Relaxed structures from a DFT study of GaEt3 adsorbed on Ru(0001), with a full layer of H in fcc hollows

They can include metastable forms and reference structures, such as a clean host or a free molecule. Learned potentials proposed many of the starting structures, and made any amorphous part.

A slab (C6GaH31Ru64), relaxed in r2SCAN+rVV10 with the first 32 atoms held:
102
Lattice="10.788 0 0 -5.394 9.3427 0 0 0 28" pbc="T T F"
Ru 0 1.557 5
Ru 2.697 1.557 5
Ru 5.394 1.557 5
Ru 8.091 1.557 5
Ru -1.349 3.893 5
Ru 1.349 3.893 5
Ru 4.045 3.893 5
Ru 6.743 3.893 5
Ru -2.697 6.229 5
Ru 0 6.229 5
Ru 2.697 6.229 5
Ru 5.394 6.229 5
Ru -4.045 8.564 5
Ru -1.349 8.564 5
Ru 1.349 8.564 5
Ru 4.045 8.564 5
Ru 1.349 0.779 7.126
Ru 4.045 0.779 7.126
Ru 6.743 0.779 7.126
Ru 9.44 0.779 7.126
Ru 0 3.114 7.126
Ru 2.697 3.114 7.126
Ru 5.394 3.114 7.126
Ru 8.091 3.114 7.126
Ru -1.349 5.45 7.126
Ru 1.349 5.45 7.126
Ru 4.045 5.45 7.126
Ru 6.743 5.45 7.126
Ru -2.697 7.786 7.126
Ru 0 7.786 7.126
Ru 2.697 7.786 7.126
Ru 5.394 7.786 7.126
Ru 0.006 1.554 9.236
Ru 2.702 1.554 9.232
Ru 5.399 1.554 9.235
Ru 8.096 1.555 9.23
Ru -1.343 3.89 9.23
Ru 1.353 3.89 9.231
Ru 4.051 3.89 9.231
Ru 6.748 3.89 9.23
Ru -2.693 6.226 9.236
Ru 0.005 6.226 9.231
Ru 2.702 6.226 9.234
Ru 5.399 6.225 9.23
Ru -4.04 8.562 9.232
Ru -1.344 8.562 9.232
Ru 1.354 8.562 9.231
Ru 4.05 8.562 9.232
Ru 1.359 0.773 11.34
Ru 4.051 0.773 11.34
Ru 6.754 0.773 11.338
Ru 9.443 0.775 11.337
Ru 0.007 3.113 11.338
Ru 2.703 3.111 11.334
Ru 5.404 3.114 11.336
Ru 8.098 3.11 11.336
Ru -1.339 5.442 11.336
Ru 1.355 5.445 11.338
Ru 4.055 5.445 11.338
Ru 6.748 5.444 11.338
Ru -2.69 7.784 11.34
Ru 0.009 7.782 11.334
Ru 2.704 7.783 11.338
Ru 5.401 7.78 11.334
H 0.002 0 12.353
H 5.41 0.003 12.366
H -1.336 2.33 12.373
H 1.349 2.331 12.366
H 4.063 2.335 12.353
H 6.751 2.328 12.374
H -2.687 4.669 12.373
H 0.011 4.668 12.381
H 2.708 4.679 12.368
H 5.402 4.666 12.38
H -4.032 6.993 12.366
H -1.339 6.992 12.354
H 1.368 6.995 12.368
H 4.045 6.995 12.368
H -2.686 9.337 12.393
H 2.708 9.335 12.381
H 2.737 3.058 14.323
H -0.044 7.791 14.323
H 5.445 7.832 14.322
H 0.459 1.04 14.45
H 4.743 1.431 14.456
H -2.455 6.867 14.457
Ga -2.681 9.341 15.092
C 0.769 0.338 15.232
C 3.978 1.512 15.236
C 3.329 2.894 15.229
C -0.481 7.361 15.23
C -2.003 7.489 15.236
C 5.29 8.429 15.227
H 4.064 3.705 15.28
H -0.146 6.319 15.281
H 4.221 8.66 15.275
H 2.645 3.019 16.073
H 5.523 7.775 16.071
H -0.032 7.892 16.072
H 0.635 0.893 16.17
H 4.522 1.351 16.176
H -2.414 7.098 16.177

A slab (C6GaH31Ru64), relaxed in r2SCAN+rVV10 with the first 32 atoms held:
102
Lattice="10.788 0 0 -5.394 9.3427 0 0 0 28" pbc="T T F"
Ru 0 1.557 5
Ru 2.697 1.557 5
Ru 5.394 1.557 5
Ru 8.091 1.557 5
Ru -1.349 3.893 5
Ru 1.349 3.893 5
Ru 4.045 3.893 5
Ru 6.743 3.893 5
Ru -2.697 6.229 5
Ru 0 6.229 5
Ru 2.697 6.229 5
Ru 5.394 6.229 5
Ru -4.045 8.564 5
Ru -1.349 8.564 5
Ru 1.349 8.564 5
Ru 4.045 8.564 5
Ru 1.349 0.779 7.126
Ru 4.045 0.779 7.126
Ru 6.743 0.779 7.126
Ru 9.44 0.779 7.126
Ru 0 3.114 7.126
Ru 2.697 3.114 7.126
Ru 5.394 3.114 7.126
Ru 8.091 3.114 7.126
Ru -1.349 5.45 7.126
Ru 1.349 5.45 7.126
Ru 4.045 5.45 7.126
Ru 6.743 5.45 7.126
Ru -2.697 7.786 7.126
Ru 0 7.786 7.126
Ru 2.697 7.786 7.126
Ru 5.394 7.786 7.126
Ru 0.005 1.555 9.234
Ru 2.703 1.555 9.232
Ru 5.399 1.555 9.23
Ru 8.097 1.554 9.23
Ru -1.343 3.89 9.232
Ru 1.353 3.89 9.234
Ru 4.051 3.89 9.233
Ru 6.747 3.89 9.235
Ru -2.692 6.226 9.23
Ru 0.006 6.226 9.234
Ru 2.702 6.226 9.232
Ru 5.399 6.226 9.23
Ru -4.04 8.561 9.23
Ru -1.344 8.562 9.235
Ru 1.354 8.561 9.23
Ru 4.05 8.562 9.235
Ru 1.357 0.776 11.335
Ru 4.054 0.777 11.338
Ru 6.75 0.775 11.337
Ru 9.446 0.777 11.337
Ru 0.007 3.11 11.34
Ru 2.706 3.109 11.34
Ru 5.399 3.108 11.336
Ru 8.101 3.108 11.338
Ru -1.34 5.444 11.335
Ru 1.356 5.447 11.34
Ru 4.051 5.445 11.335
Ru 6.751 5.448 11.336
Ru -2.692 7.781 11.337
Ru 0.011 7.78 11.336
Ru 2.702 7.781 11.338
Ru 5.404 7.779 11.335
H 5.406 0.001 12.369
H -1.338 2.332 12.38
H 1.357 2.331 12.375
H 4.054 2.329 12.38
H 6.757 2.325 12.369
H 0.012 4.667 12.375
H 2.707 4.664 12.375
H 5.407 4.663 12.355
H 8.091 4.658 12.366
H -4.034 7.001 12.389
H -1.338 7.007 12.354
H 1.36 7 12.38
H 4.054 7.011 12.366
H -5.388 9.336 12.355
H -2.676 9.333 12.366
H 2.701 9.336 12.37
H 1.342 0.063 14.396
H 6.575 3.901 14.447
H 4.724 5.703 14.411
H -1.835 5.805 14.396
H -1.208 8.309 14.449
H 4.258 8.681 14.461
Ga -3.976 6.969 15.138
C 5.418 5.57 15.249
C -2.067 6.464 15.241
C -4.501 8.874 15.243
H 9.93 0.85 15.32
H 5.132 3.396 15.321
C 5.94 4.135 15.306
H -0.044 7.309 15.312
C -1.089 7.636 15.303
C 4.782 9.125 15.312
H -1.958 5.827 16.128
H 4.821 5.795 16.142
H -4.002 9.289 16.128
H 6.549 3.968 16.198
H -1.247 8.241 16.2
H 4.345 8.684 16.212

A slab (C6GaH31Ru64), relaxed in rev-vdW-DF2 with the first 32 atoms held:
102
Lattice="10.8452 0 0 -5.4226 9.3922 0 0 0 28.1484" pbc="T T F"
Ru 0 1.565 5.027
Ru 2.711 1.565 5.027
Ru 5.423 1.565 5.027
Ru 8.134 1.565 5.027
Ru -1.356 3.914 5.027
Ru 1.356 3.914 5.027
Ru 4.066 3.914 5.027
Ru 6.779 3.914 5.027
Ru -2.711 6.262 5.027
Ru 0 6.262 5.027
Ru 2.711 6.262 5.027
Ru 5.423 6.262 5.027
Ru -4.066 8.609 5.027
Ru -1.356 8.609 5.027
Ru 1.356 8.609 5.027
Ru 4.066 8.609 5.027
Ru 1.356 0.783 7.164
Ru 4.066 0.783 7.164
Ru 6.779 0.783 7.164
Ru 9.49 0.783 7.164
Ru 0 3.131 7.164
Ru 2.711 3.131 7.164
Ru 5.423 3.131 7.164
Ru 8.134 3.131 7.164
Ru -1.356 5.479 7.164
Ru 1.356 5.479 7.164
Ru 4.066 5.479 7.164
Ru 6.779 5.479 7.164
Ru -2.711 7.827 7.164
Ru 0 7.827 7.164
Ru 2.711 7.827 7.164
Ru 5.423 7.827 7.164
Ru 0.006 1.563 9.283
Ru 2.717 1.562 9.28
Ru 5.427 1.562 9.283
Ru 8.139 1.563 9.279
Ru -1.351 3.91 9.279
Ru 1.36 3.911 9.279
Ru 4.072 3.911 9.28
Ru 6.783 3.911 9.279
Ru -2.707 6.259 9.283
Ru 0.005 6.258 9.28
Ru 2.716 6.259 9.282
Ru 5.428 6.258 9.279
Ru -4.062 8.607 9.28
Ru -1.351 8.607 9.28
Ru 1.361 8.607 9.28
Ru 4.072 8.607 9.28
Ru 1.365 0.778 11.397
Ru 4.072 0.778 11.397
Ru 6.788 0.778 11.397
Ru 9.493 0.779 11.395
Ru 0.006 3.129 11.397
Ru 2.717 3.128 11.393
Ru 5.431 3.13 11.395
Ru 8.14 3.127 11.396
Ru -1.347 5.472 11.395
Ru 1.362 5.474 11.397
Ru 4.075 5.474 11.396
Ru 6.783 5.473 11.396
Ru -2.705 7.825 11.397
Ru 0.008 7.823 11.393
Ru 2.718 7.824 11.397
Ru 5.429 7.822 11.393
H 5.435 0.002 12.436
H -1.344 2.342 12.442
H 1.357 2.341 12.435
H 4.082 2.346 12.426
H 6.785 2.341 12.442
H -2.702 4.694 12.442
H 0.01 4.693 12.448
H 2.721 4.7 12.438
H 5.43 4.691 12.447
H -4.053 7.034 12.435
H -1.348 7.033 12.425
H 1.372 7.035 12.438
H 4.068 7.034 12.437
H -5.418 9.391 12.425
H 2.721 9.385 12.448
H -2.702 9.387 12.456
H 5.482 7.782 14.443
H 2.653 3.065 14.45
H -0.014 7.875 14.45
H 0.423 0.946 14.593
H 4.684 1.472 14.593
H -2.409 6.91 14.588
Ga -2.717 9.369 15.28
C 0.732 0.25 15.392
C 3.928 1.55 15.393
C 3.238 2.917 15.373
H 3.956 3.754 15.432
H -0.07 6.397 15.426
C -0.436 7.438 15.371
C -1.965 7.523 15.391
C 5.314 8.363 15.366
H 4.23 8.567 15.421
H 2.533 3.03 16.212
H 5.565 7.694 16.205
H 0.014 7.988 16.213
H 0.562 0.807 16.332
H 4.497 1.416 16.332
H -2.366 7.095 16.329

A slab (C6GaH31Ru64), relaxed in vdW-DF2 with the first 32 atoms held:
102
Lattice="11.1785 0 0 -5.5893 9.6809 0 0 0 29.0136" pbc="T T F"
Ru 0 1.613 5.181
Ru 2.795 1.613 5.181
Ru 5.589 1.613 5.181
Ru 8.384 1.613 5.181
Ru -1.398 4.034 5.181
Ru 1.398 4.034 5.181
Ru 4.191 4.034 5.181
Ru 6.987 4.034 5.181
Ru -2.795 6.455 5.181
Ru 0 6.455 5.181
Ru 2.795 6.455 5.181
Ru 5.589 6.455 5.181
Ru -4.191 8.874 5.181
Ru -1.398 8.874 5.181
Ru 1.398 8.874 5.181
Ru 4.191 8.874 5.181
Ru 1.398 0.807 7.384
Ru 4.191 0.807 7.384
Ru 6.987 0.807 7.384
Ru 9.782 0.807 7.384
Ru 0 3.227 7.384
Ru 2.795 3.227 7.384
Ru 5.589 3.227 7.384
Ru 8.384 3.227 7.384
Ru -1.398 5.647 7.384
Ru 1.398 5.647 7.384
Ru 4.191 5.647 7.384
Ru 6.987 5.647 7.384
Ru -2.795 8.068 7.384
Ru 0 8.068 7.384
Ru 2.795 8.068 7.384
Ru 5.589 8.068 7.384
Ru 0.006 1.611 9.568
Ru 2.8 1.611 9.565
Ru 5.595 1.611 9.567
Ru 8.389 1.611 9.565
Ru -1.392 4.031 9.565
Ru 1.402 4.031 9.565
Ru 4.198 4.031 9.566
Ru 6.992 4.031 9.565
Ru -2.789 6.451 9.568
Ru 0.006 6.45 9.566
Ru 2.8 6.451 9.568
Ru 5.595 6.45 9.565
Ru -4.186 8.871 9.565
Ru -1.392 8.871 9.564
Ru 1.404 8.872 9.565
Ru 4.197 8.871 9.566
Ru 1.407 0.803 11.746
Ru 4.196 0.801 11.746
Ru 6.996 0.803 11.748
Ru 9.784 0.803 11.747
Ru 0.006 3.226 11.748
Ru 2.8 3.225 11.743
Ru 5.598 3.226 11.746
Ru 8.39 3.224 11.747
Ru -1.389 5.641 11.747
Ru 1.403 5.643 11.749
Ru 4.2 5.644 11.749
Ru 6.991 5.642 11.748
Ru -2.789 8.066 11.746
Ru 0.008 8.064 11.743
Ru 2.801 8.065 11.749
Ru 5.596 8.063 11.743
H 0.004 0.002 12.755
H 5.596 0.003 12.764
H -1.389 2.417 12.77
H 1.399 2.416 12.765
H 4.203 2.417 12.754
H 6.991 2.415 12.77
H -2.789 4.84 12.77
H 0.007 4.839 12.777
H 2.802 4.843 12.766
H 5.594 4.837 12.776
H -4.182 7.255 12.765
H -1.393 7.252 12.756
H 1.407 7.255 12.767
H 4.194 7.255 12.768
H -2.786 9.679 12.786
H 2.801 9.676 12.777
H 2.809 3.183 14.994
H 5.794 8.159 15.006
H -0.012 8.258 15
H 0.583 1.031 15.082
H 4.833 1.583 15.097
H -2.411 7.311 15.094
Ga 2.863 0.083 15.86
C 0.85 0.372 15.916
C 4.119 1.683 15.923
C 3.429 3.064 15.889
H 4.153 3.886 15.891
H -0.08 6.742 15.896
C -0.429 7.781 15.893
C -1.97 7.876 15.923
C 5.588 8.764 15.894
H 4.513 8.982 15.892
H 0.644 0.952 16.824
H 4.715 1.575 16.838
H 2.772 3.203 16.752
H -2.365 7.412 16.835
H 5.793 8.135 16.764
H 0.019 8.279 16.758
